Relaxed structures from a DFT study of gaseous MoCpH(CO)2; name: dicarbonyl(cyclopentadienyl)hydridomolybdenum

They can include metastable forms and fragments. An ion may have rearranged or come apart. Learned potentials proposed many of the starting structures.

The cation of MoCpH(CO)2 (7 C, 6 H, 1 Mo and 2 O atoms, charge +1, doublet), relaxed in ωB97X-D3(BJ):
16
pbc="F F F"
Mo 0.685 -0.327 -0.367
C -1.413 0.264 0.236
C -0.707 1.482 -0.048
C 0.344 1.591 0.89
C 0.279 0.461 1.775
C -0.812 -0.348 1.387
H -2.321 -0.074 -0.263
H -0.948 2.195 -0.837
H 1.075 2.401 0.938
H 0.952 0.265 2.613
H -1.146 -1.264 1.875
H -0.519 -0.985 -1.299
C 0.996 -2.363 -0.512
O 1.093 -3.488 -0.579
C 1.134 -0.004 -2.355
O 1.307 0.195 -3.455

The anion of MoCpH(CO)2 (7 C, 6 H, 1 Mo and 2 O atoms, charge -1, doublet), relaxed in ωB97X-D3(BJ):
16
pbc="F F F"
Mo -0.08 -0.119 -0.833
C 1.691 -0.076 0.758
C 0.747 -1.043 1.209
C -0.467 -0.356 1.519
C -0.265 1.025 1.27
C 1.072 1.206 0.808
H 2.713 -0.28 0.439
H 0.917 -2.116 1.297
H -1.387 -0.814 1.881
H -1.008 1.813 1.401
H 1.532 2.155 0.53
H 1.064 -0.532 -2.09
C -1.339 -1.381 -1.561
O -2.142 -2.118 -2
C -1.171 0.994 -1.975
O -1.876 1.643 -2.653
